Relaxed structures from a DFT study of a Si dangling bond (backed by two C and one N) near the interface of nitrided SiO2 on 4H-SiC(11-20)

They can include metastable forms and reference structures, such as a clean host or a free molecule. Learned potentials proposed many of the starting structures, and made any amorphous part.

A reaction's end (C68FH4N12O60Si107, net moment 1 μB), relaxed in r2SCAN:
252
Lattice="10.6618 0 0 0 10.0772 0 0.2082 1.0451 27.3764" pbc="T T T"
Si 2.632 0.179 0.595
C 2.721 2.141 0.565
Si 0.946 2.891 0.634
Si 8.013 0.41 0.722
Si 9.947 5.396 0.676
Si 6.195 7.826 0.707
C 6.3 9.7 0.697
Si 6.267 2.865 0.781
N 0.873 4.654 0.848
Si 4.587 5.299 0.779
Si 0.931 7.852 0.767
N 1.002 9.615 0.846
N 7.852 2.161 0.903
N 6.211 4.617 0.896
N 4.621 7.05 0.905
N 10.005 7.146 0.894
C 0.038 2.138 2.129
C 8.932 4.678 2.119
C 7.202 7.183 2.149
C 3.615 9.67 2.125
Si 0.072 0.249 2.167
Si 5.373 0.274 2.196
C 5.345 2.158 2.242
Si 3.58 2.755 2.202
Si 8.909 2.788 2.171
C 3.58 4.653 2.219
Si 1.816 5.284 2.199
Si 7.163 5.296 2.195
C 1.871 7.165 2.216
Si 3.642 7.765 2.206
Si 8.976 7.81 2.176
C 8.959 9.711 2.152
Si 2.716 0.23 3.708
Si 8.066 0.259 3.729
C 2.691 2.129 3.725
C 8.061 2.162 3.745
Si 0.915 2.763 3.719
C 0.932 4.656 3.744
Si 9.819 5.294 3.722
C 9.827 7.195 3.745
Si 6.295 7.81 3.729
C 0.935 9.698 3.736
C 6.283 9.702 3.724
Si 6.268 2.778 3.76
C 6.282 4.672 3.756
Si 4.491 5.286 3.76
C 4.513 7.187 3.763
Si 0.954 7.805 3.75
Si 0.057 0.251 5.278
Si 5.391 0.251 5.268
C 0.046 2.145 5.271
C 5.378 2.146 5.284
Si 3.596 2.762 5.272
Si 8.935 2.773 5.283
C 3.601 4.652 5.287
C 8.936 4.663 5.268
Si 1.823 5.284 5.281
Si 7.161 5.295 5.286
C 1.838 7.182 5.284
C 7.172 7.189 5.272
Si 3.616 7.808 5.288
Si 8.946 7.812 5.281
C 3.61 9.697 5.261
C 8.942 9.7 5.272
C 2.712 2.144 6.816
C 8.044 2.149 6.82
Si 0.936 2.768 6.812
Si 6.267 2.772 6.819
C 0.938 4.657 6.819
C 6.271 4.662 6.822
Si 4.493 5.288 6.823
Si 9.827 5.292 6.812
C 4.5 7.185 6.826
C 9.832 7.186 6.816
Si 0.947 7.808 6.818
Si 6.277 7.811 6.81
C 0.943 9.697 6.822
C 6.274 9.699 6.808
Si 2.719 10.328 6.811
Si 8.051 10.331 6.813
C 5.376 2.149 8.35
C 1.836 7.184 8.35
C 7.167 7.186 8.344
Si 5.384 10.332 8.345
C 10.71 2.144 8.353
Si 3.6 2.77 8.36
Si 8.933 2.77 8.358
C 3.603 4.659 8.358
C 8.936 4.659 8.351
Si 1.827 5.289 8.355
Si 7.161 5.293 8.355
Si 3.611 7.81 8.362
Si 8.944 7.809 8.35
C 3.606 9.7 8.355
C 8.941 9.698 8.352
Si 10.717 10.328 8.366
C 2.708 2.146 9.906
C 8.04 2.147 9.895
Si 0.928 2.765 9.897
Si 6.263 2.774 9.884
C 0.935 4.654 9.891
C 6.27 4.663 9.892
Si 4.495 5.292 9.892
Si 9.821 5.286 9.892
C 4.507 7.19 9.902
C 9.836 7.181 9.882
Si 0.953 7.806 9.887
Si 6.283 7.812 9.881
C 0.943 9.695 9.917
C 6.275 9.7 9.876
Si 2.719 10.327 9.904
Si 8.053 10.33 9.892
C 10.7 2.14 11.434
C 5.376 2.158 11.415
Si 3.588 2.776 11.448
Si 8.917 2.758 11.447
C 3.616 4.669 11.43
C 8.921 4.652 11.438
Si 1.83 5.279 11.423
Si 7.148 5.296 11.43
C 1.846 7.186 11.41
C 7.174 7.193 11.412
Si 3.627 7.81 11.447
Si 8.962 7.81 11.418
C 8.937 9.701 11.433
Si 5.394 10.334 11.408
C 3.607 9.707 11.452
Si 10.714 10.32 11.47
Si 9.843 5.294 12.949
C 9.885 7.184 12.948
C 6.289 9.702 12.949
C 8.009 2.132 13.006
C 2.662 2.156 13.03
Si 0.884 2.734 13.004
Si 6.245 2.78 12.97
C 0.929 4.637 12.969
C 6.263 4.67 13.009
Si 4.479 5.302 12.991
C 4.549 7.184 13.019
Si 0.991 7.801 12.967
Si 6.315 7.807 12.972
Si 2.699 10.347 13
Si 8.066 10.307 12.999
C 0.944 9.689 13.073
N 2.008 7.117 14.235
N 10.567 2.013 14.316
N 5.22 2.151 14.253
N 3.489 4.638 14.306
N 7.318 7.147 14.273
N 9.002 9.59 14.343
Si 1.877 5.381 14.404
Si 8.934 7.827 14.43
Si 5.339 10.464 14.364
Si 8.973 2.776 14.513
Si 3.636 2.886 14.456
C 8.999 4.688 14.535
Si 7.245 5.387 14.453
Si 3.581 7.831 14.486
C 3.643 9.697 14.479
Si 10.59 10.343 14.563
H 3.134 10.056 15.384
O 6.325 10.109 15.588
O 0.917 5.162 15.723
O 9.644 7.123 15.74
O 6.481 4.909 15.798
Si 9.977 5.51 15.913
O 4.154 7.334 15.928
O 3.123 2.542 15.983
O 0.445 9.908 16.073
O 4.181 4.686 17.116
Si 5.763 5.044 17.217
Si 6.375 9.986 17.164
F 8.926 2.05 17.298
H 7.994 1.932 17.364
Si 3.333 3.342 17.392
O 9.536 5.079 17.408
Si 4.645 7.575 17.446
O 7.751 9.314 17.596
O 5.88 6.565 17.735
O 5.116 9.114 17.651
Si 0.575 9.953 17.704
O 6.438 1.42 17.75
O 1.93 3.649 18.098
O 0.64 1.407 18.157
O 6.41 3.982 18.249
O 1.957 9.271 18.202
O 4.213 2.476 18.463
O 3.497 7.27 18.538
O 10.08 9.194 18.564
Si 5.804 2.559 18.714
Si 1.013 2.686 19.028
Si 9.88 4.997 18.983
Si 8.53 9.279 19.008
O 0.439 6.021 19.321
O 10.343 3.509 19.422
Si 2.75 8.451 19.351
O 7.919 8.003 19.787
O 8.626 5.46 19.913
O 8.239 10.579 19.941
O 3.896 9.338 20.069
O 6.267 2.296 20.218
O 1.88 2.246 20.313
O 1.796 7.869 20.523
Si 0.665 6.751 20.752
Si 8.442 6.84 20.768
Si 7.184 1.184 20.967
O 9.907 7.372 21.243
Si 4.54 9.771 21.482
O 6.131 10.119 21.453
Si 2.38 1.863 21.779
O 3.761 1.044 21.878
O 1.038 5.671 21.906
O 7.459 6.616 22.023
O 8.028 1.954 22.117
O 1.186 1.003 22.475
O 4.287 8.567 22.53
O 9.67 4.1 22.639
O 2.682 3.183 22.665
O 6.99 4.213 22.933
Si 8.31 3.269 23.033
Si 10.831 5.134 23.168
Si 6.833 5.792 23.286
O 5.297 6.302 23.552
Si 4.932 7.877 23.838
O 10.169 6.355 23.964
O 6.384 8.532 24.049
Si 1.026 10.851 24.069
Si 2.312 3.396 24.222
O 1.177 4.526 24.265
O 10.135 10.725 24.428
O 1.911 9.589 24.514
O 8.572 2.785 24.564
O 7.683 5.98 24.663
O 1.654 2.054 24.84
O 8.88 8.257 25.036
O 7.559 10.522 25.005
O 3.598 3.763 25.104
Si 9.091 6.657 25.108
O 4.005 8.222 25.133
Si 8.892 1.332 25.187
Si 7.426 8.933 25.189
Si 2.849 9.177 25.765
Si 4.044 4.007 26.63
O 9.533 6.129 26.575
O 6.903 8.404 26.618
O 3.392 10.495 26.611
O 9.167 1.32 26.774
O 5.596 3.486 26.83
H 0.411 3.623 26.777
O 4.112 5.636 26.848
O 1.882 8.376 26.789
H 5.969 11.092 27.182

A reaction's end (C68FH4N12O60Si107, net moment 1 μB), relaxed in r2SCAN:
252
Lattice="10.6618 0 0 0 10.0772 0 0.2082 1.0451 27.3764" pbc="T T T"
Si 2.636 0.173 0.595
C 2.725 2.133 0.559
Si 0.949 2.883 0.632
Si 8.018 0.403 0.724
Si 9.951 5.389 0.679
Si 6.198 7.818 0.708
C 6.304 9.691 0.699
Si 6.268 2.855 0.778
N 0.877 4.646 0.849
Si 4.589 5.288 0.773
Si 0.936 7.844 0.768
N 1.006 9.608 0.848
N 7.854 2.153 0.906
N 6.213 4.608 0.894
N 4.624 7.04 0.904
N 10.011 7.139 0.897
C 0.043 2.13 2.129
C 8.936 4.67 2.122
C 7.206 7.173 2.149
C 3.62 9.661 2.125
Si 0.076 0.241 2.168
Si 5.377 0.265 2.197
C 5.349 2.148 2.242
Si 3.584 2.747 2.199
Si 8.913 2.779 2.173
C 3.584 4.644 2.216
Si 1.821 5.275 2.2
Si 7.166 5.286 2.194
C 1.875 7.156 2.217
Si 3.646 7.755 2.205
Si 8.98 7.801 2.178
C 8.963 9.703 2.154
Si 2.721 0.22 3.708
Si 8.071 0.25 3.732
C 2.696 2.12 3.724
C 8.066 2.152 3.748
Si 0.92 2.754 3.719
C 0.936 4.646 3.745
Si 9.823 5.284 3.724
C 9.832 7.186 3.747
Si 6.3 7.8 3.729
C 0.94 9.688 3.737
C 6.288 9.693 3.726
Si 6.273 2.768 3.76
C 6.286 4.662 3.756
Si 4.496 5.276 3.758
C 4.519 7.177 3.763
Si 0.959 7.795 3.751
Si 0.063 0.24 5.279
Si 5.397 0.24 5.27
C 0.052 2.134 5.272
C 5.384 2.136 5.287
Si 3.602 2.752 5.272
Si 8.941 2.762 5.286
C 3.606 4.642 5.287
C 8.941 4.652 5.272
Si 1.829 5.274 5.282
Si 7.166 5.284 5.287
C 1.843 7.171 5.285
C 7.177 7.178 5.273
Si 3.622 7.798 5.288
Si 8.951 7.801 5.283
C 3.616 9.687 5.262
C 8.947 9.69 5.275
C 2.72 2.134 6.818
C 8.051 2.138 6.827
Si 0.943 2.757 6.813
Si 6.273 2.761 6.822
C 0.944 4.646 6.821
C 6.277 4.651 6.825
Si 4.499 5.277 6.823
Si 9.833 5.281 6.815
C 4.506 7.174 6.826
C 9.839 7.175 6.818
Si 0.953 7.797 6.818
Si 6.283 7.8 6.81
C 0.95 9.686 6.823
C 6.28 9.688 6.81
Si 2.725 10.317 6.812
Si 8.058 10.32 6.816
C 7.174 7.175 8.343
Si 5.392 10.32 8.347
C 5.385 2.137 8.356
C 10.718 2.133 8.354
Si 3.609 2.759 8.362
Si 8.941 2.757 8.365
C 3.61 4.648 8.36
C 8.942 4.646 8.357
Si 1.833 5.277 8.356
Si 7.167 5.281 8.358
C 1.843 7.172 8.351
Si 3.618 7.799 8.362
Si 8.951 7.797 8.352
C 3.614 9.688 8.356
C 8.948 9.686 8.355
Si 0.063 10.316 8.367
C 2.72 2.134 9.911
C 8.048 2.133 9.909
Si 0.939 2.752 9.896
Si 6.271 2.762 9.893
C 0.943 4.642 9.893
C 6.277 4.651 9.897
Si 4.502 5.28 9.895
Si 9.828 5.273 9.898
C 4.514 7.177 9.901
C 9.844 7.168 9.885
Si 0.961 7.793 9.887
Si 6.291 7.8 9.88
C 0.953 9.682 9.918
C 6.283 9.688 9.878
Si 2.729 10.315 9.905
Si 8.061 10.316 9.896
C 10.712 2.126 11.429
C 5.395 2.15 11.431
C 8.927 4.636 11.446
C 3.623 4.655 11.433
Si 1.837 5.267 11.425
Si 7.154 5.285 11.436
C 1.856 7.174 11.41
C 7.183 7.18 11.408
Si 3.636 7.798 11.446
Si 8.971 7.795 11.421
C 8.946 9.687 11.437
Si 5.405 10.325 11.411
Si 8.931 2.741 11.457
Si 3.603 2.763 11.454
C 3.618 9.696 11.452
Si 10.723 10.305 11.47
C 6.299 9.688 12.948
C 2.668 2.14 13.032
C 8.039 2.114 13.046
Si 0.897 2.721 12.994
Si 6.27 2.776 13
C 0.933 4.623 12.971
C 6.269 4.666 13.02
Si 4.484 5.288 12.994
Si 9.846 5.279 12.959
C 4.559 7.17 13.013
C 9.895 7.165 12.952
Si 1.001 7.786 12.968
Si 6.327 7.795 12.968
Si 2.708 10.332 13
Si 8.08 10.29 13.008
C 0.954 9.674 13.073
N 5.192 2.119 14.237
N 2.016 7.101 14.235
N 10.584 2.012 14.302
N 3.491 4.623 14.309
N 7.338 7.145 14.259
N 9.021 9.576 14.342
Si 1.881 5.368 14.408
Si 8.947 7.818 14.429
Si 5.343 10.431 14.365
Si 9.011 2.771 14.526
Si 3.62 2.873 14.47
Si 7.239 5.388 14.474
Si 3.592 7.812 14.479
C 3.647 9.676 14.478
C 8.997 4.661 14.558
Si 10.604 10.335 14.56
H 6.767 2.999 15.033
H 3.144 10.035 15.386
O 6.345 10.128 15.581
O 0.921 5.15 15.727
O 9.652 7.111 15.74
O 6.436 5.078 15.838
Si 9.984 5.501 15.923
O 4.185 7.314 15.908
F 8.597 2.173 15.953
O 3.14 2.53 16.004
O 0.45 9.915 16.078
O 4.135 4.7 17.128
Si 6.37 10.028 17.166
Si 5.71 5.094 17.26
Si 3.32 3.337 17.422
O 9.541 5.073 17.417
Si 4.597 7.618 17.44
O 5.091 9.146 17.606
O 7.734 9.327 17.6
Si 0.51 10.004 17.714
O 6.377 1.417 17.787
O 5.782 6.593 17.848
O 0.353 1.474 18.119
O 1.882 3.591 18.082
O 6.395 4.015 18.238
O 1.933 9.493 18.292
O 3.357 7.367 18.442
O 4.205 2.531 18.524
O 10.057 9.162 18.554
Si 5.816 2.584 18.718
Si 0.923 2.677 19.015
Si 9.866 5.042 18.999
Si 8.507 9.296 19.01
O 0.424 6.068 19.324
Si 2.716 8.541 19.346
O 10.313 3.561 19.465
O 7.881 8.043 19.814
O 8.605 5.511 19.912
O 8.255 10.61 19.935
O 3.941 9.313 20.06
O 6.301 2.356 20.227
O 1.796 2.157 20.269
O 1.765 7.942 20.514
Si 0.65 6.808 20.752
Si 8.423 6.88 20.781
Si 7.2 1.224 20.959
O 9.89 7.414 21.249
Si 4.556 9.787 21.472
O 6.139 10.165 21.451
Si 2.338 1.837 21.742
O 3.735 1.046 21.833
O 1.037 5.726 21.901
O 7.454 6.636 22.041
O 8.054 1.971 22.12
O 1.169 0.972 22.467
O 4.304 8.593 22.534
O 2.636 3.171 22.618
O 9.687 4.121 22.644
O 7.004 4.225 22.943
Si 8.329 3.284 23.037
Si 0.183 5.162 23.163
Si 6.835 5.801 23.298
O 5.298 6.311 23.559
Si 4.94 7.89 23.837
O 10.176 6.37 23.974
O 6.394 8.539 24.051
Si 1.02 10.844 24.064
Si 2.314 3.395 24.189
O 1.208 4.554 24.246
O 10.132 10.718 24.433
O 1.91 9.591 24.519
O 8.589 2.793 24.567
O 7.685 5.99 24.674
O 1.643 2.063 24.814
O 8.887 8.265 25.049
O 7.558 10.53 25.015
O 3.604 3.742 25.082
Si 9.095 6.665 25.116
O 4.01 8.228 25.132
Si 8.896 1.337 25.191
Si 7.431 8.94 25.195
Si 2.851 9.177 25.765
Si 4.046 3.994 26.613
O 9.535 6.126 26.579
O 6.904 8.401 26.618
O 3.395 10.495 26.61
O 9.174 1.319 26.778
O 5.598 3.475 26.826
H 0.413 3.618 26.775
O 4.114 5.622 26.84
O 1.89 8.371 26.791
H 5.974 11.083 27.185

A reaction's end (C68FH4N12O60Si107, net moment 1 μB), relaxed in r2SCAN:
252
Lattice="10.6618 0 0 0 10.0772 0 0.2082 1.0451 27.3764" pbc="T T T"
Si 2.634 0.174 0.596
C 2.723 2.135 0.559
Si 0.948 2.885 0.633
Si 8.015 0.404 0.725
Si 9.95 5.39 0.681
Si 6.196 7.82 0.709
C 6.301 9.694 0.698
Si 6.268 2.858 0.779
N 0.876 4.647 0.85
Si 4.587 5.291 0.775
Si 0.934 7.846 0.769
N 1.004 9.609 0.847
N 7.853 2.155 0.904
N 6.212 4.61 0.894
N 4.622 7.043 0.903
N 10.008 7.141 0.896
C 0.04 2.132 2.129
C 8.933 4.672 2.121
C 7.203 7.176 2.15
C 3.617 9.663 2.125
Si 0.074 0.243 2.167
Si 5.374 0.268 2.197
C 5.346 2.151 2.241
Si 3.582 2.749 2.2
Si 8.911 2.781 2.172
C 3.582 4.646 2.217
Si 1.818 5.277 2.201
Si 7.163 5.289 2.195
C 1.873 7.158 2.217
Si 3.644 7.757 2.206
Si 8.978 7.803 2.178
C 8.961 9.705 2.154
Si 2.717 0.223 3.708
Si 8.067 0.253 3.731
C 2.692 2.122 3.724
C 8.062 2.155 3.745
Si 0.917 2.756 3.719
C 0.933 4.649 3.745
Si 9.82 5.287 3.724
C 9.828 7.188 3.746
Si 6.296 7.803 3.73
C 0.936 9.691 3.737
C 6.284 9.695 3.725
Si 6.269 2.772 3.76
C 6.283 4.665 3.756
Si 4.493 5.279 3.759
C 4.515 7.18 3.763
Si 0.955 7.798 3.752
Si 0.058 0.244 5.279
Si 5.392 0.244 5.269
C 0.048 2.138 5.272
C 5.379 2.139 5.285
Si 3.598 2.755 5.272
Si 8.936 2.766 5.284
C 3.602 4.645 5.287
C 8.937 4.655 5.27
Si 1.824 5.277 5.282
Si 7.162 5.288 5.287
C 1.839 7.175 5.285
C 7.173 7.182 5.273
Si 3.618 7.801 5.288
Si 8.947 7.805 5.282
C 3.612 9.69 5.261
C 8.943 9.693 5.274
C 2.714 2.137 6.817
C 8.045 2.142 6.821
Si 0.938 2.761 6.814
Si 6.268 2.765 6.82
C 0.939 4.65 6.82
C 6.272 4.654 6.823
Si 4.494 5.281 6.823
Si 9.828 5.285 6.813
C 4.501 7.178 6.825
C 9.834 7.179 6.817
Si 0.948 7.801 6.818
Si 6.278 7.804 6.81
C 0.945 9.69 6.823
C 6.275 9.692 6.809
Si 2.72 10.321 6.812
Si 8.052 10.324 6.814
C 7.168 7.179 8.344
Si 5.385 10.324 8.346
C 5.377 2.141 8.351
C 10.711 2.137 8.354
Si 3.601 2.763 8.362
Si 8.934 2.762 8.36
C 3.603 4.652 8.359
C 8.936 4.651 8.353
Si 1.827 5.282 8.356
Si 7.162 5.286 8.357
C 1.837 7.177 8.35
Si 3.612 7.803 8.361
Si 8.944 7.802 8.351
C 3.607 9.693 8.356
C 8.942 9.691 8.354
Si 10.718 10.321 8.368
C 2.709 2.139 9.909
C 8.041 2.14 9.897
Si 0.93 2.757 9.9
Si 6.264 2.767 9.886
C 0.936 4.646 9.893
C 6.27 4.655 9.894
Si 4.496 5.284 9.894
Si 9.821 5.279 9.895
C 4.507 7.182 9.9
C 9.837 7.174 9.883
Si 0.953 7.798 9.887
Si 6.284 7.805 9.881
C 0.945 9.688 9.919
C 6.276 9.693 9.877
Si 2.721 10.32 9.906
Si 8.054 10.323 9.894
C 10.702 2.132 11.438
C 5.378 2.151 11.416
C 8.921 4.645 11.44
C 3.616 4.66 11.431
Si 1.83 5.271 11.424
Si 7.148 5.289 11.433
C 1.847 7.178 11.409
C 7.175 7.186 11.411
Si 3.628 7.802 11.444
Si 8.963 7.803 11.418
C 8.938 9.694 11.435
Si 5.396 10.327 11.41
Si 3.589 2.768 11.453
Si 8.918 2.751 11.45
C 3.609 9.699 11.453
Si 10.716 10.312 11.473
C 9.885 7.176 12.947
C 6.291 9.695 12.95
C 2.664 2.147 13.039
C 8.011 2.125 13.009
Si 0.887 2.727 13.007
Si 6.247 2.773 12.972
C 0.927 4.629 12.971
C 6.264 4.663 13.013
Si 4.479 5.291 12.993
Si 9.841 5.286 12.953
C 4.55 7.174 13.009
Si 0.991 7.793 12.965
Si 6.316 7.801 12.97
Si 2.704 10.339 13.005
Si 8.067 10.302 13.002
C 0.948 9.681 13.079
N 2.007 7.108 14.23
N 10.57 2.008 14.322
N 5.222 2.144 14.251
N 3.488 4.626 14.309
N 7.32 7.144 14.271
N 9.007 9.584 14.344
Si 1.878 5.373 14.405
Si 8.934 7.821 14.427
Si 5.349 10.458 14.372
Si 8.969 2.768 14.521
Si 3.643 2.875 14.47
C 8.994 4.683 14.544
Si 7.237 5.385 14.462
Si 3.584 7.818 14.472
C 3.651 9.684 14.482
Si 10.59 10.338 14.561
H 3.142 10.04 15.389
O 6.348 10.124 15.587
O 0.916 5.156 15.725
O 9.649 7.123 15.738
O 6.458 4.94 15.806
Si 9.978 5.51 15.913
O 4.159 7.283 15.894
O 3.155 2.519 16.007
O 0.437 9.927 16.094
O 4.148 4.691 17.112
Si 5.735 5.042 17.227
Si 6.348 9.999 17.168
F 8.742 2.224 17.349
Si 3.332 3.335 17.416
O 9.55 5.094 17.417
Si 4.605 7.564 17.418
O 5.084 9.091 17.589
O 7.723 9.32 17.611
H 9.599 1.997 17.678
Si 0.529 9.964 17.723
O 6.265 1.361 17.823
O 5.819 6.555 17.777
O 1.883 3.588 18.064
O 0.378 1.455 18.162
O 6.392 3.985 18.246
O 1.95 9.456 18.292
O 3.387 7.322 18.455
O 4.179 2.563 18.568
O 10.056 9.159 18.559
Si 5.796 2.569 18.742
Si 0.971 2.69 19.043
Si 9.876 5.04 18.993
Si 8.5 9.285 19.015
O 0.44 6.057 19.327
Si 2.746 8.505 19.348
O 10.337 3.553 19.456
O 7.887 8.026 19.816
O 8.623 5.496 19.92
O 8.264 10.597 19.946
O 3.959 9.299 20.058
O 6.302 2.345 20.245
O 1.835 2.16 20.284
O 1.786 7.922 20.516
Si 0.663 6.795 20.755
Si 8.435 6.867 20.786
Si 7.206 1.212 20.967
O 9.903 7.408 21.247
Si 4.571 9.767 21.475
O 6.152 10.145 21.457
O 3.753 1.026 21.843
Si 2.365 1.828 21.762
O 1.043 5.712 21.904
O 7.466 6.625 22.046
O 8.063 1.959 22.126
O 1.181 0.972 22.472
O 4.31 8.573 22.532
O 2.661 3.163 22.631
O 9.691 4.112 22.643
O 7.009 4.215 22.944
Si 8.334 3.276 23.04
Si 0.186 5.153 23.166
Si 6.841 5.791 23.301
O 5.304 6.3 23.563
Si 4.943 7.878 23.843
O 10.178 6.362 23.974
O 6.396 8.531 24.054
Si 1.026 10.841 24.069
Si 2.321 3.39 24.198
O 1.21 4.544 24.247
O 10.138 10.716 24.435
O 1.916 9.585 24.519
O 8.595 2.79 24.571
O 7.69 5.981 24.677
O 1.65 2.057 24.82
O 8.889 8.259 25.046
O 7.563 10.525 25.009
O 3.609 3.744 25.088
Si 9.098 6.659 25.118
O 4.011 8.222 25.134
Si 8.899 1.333 25.192
Si 7.434 8.936 25.195
Si 2.854 9.173 25.769
Si 4.046 3.996 26.619
O 9.539 6.124 26.58
O 6.907 8.402 26.62
O 3.395 10.493 26.611
O 9.173 1.315 26.779
O 5.599 3.477 26.827
H 0.412 3.62 26.775
O 4.113 5.625 26.841
O 1.888 8.37 26.791
H 5.971 11.085 27.184
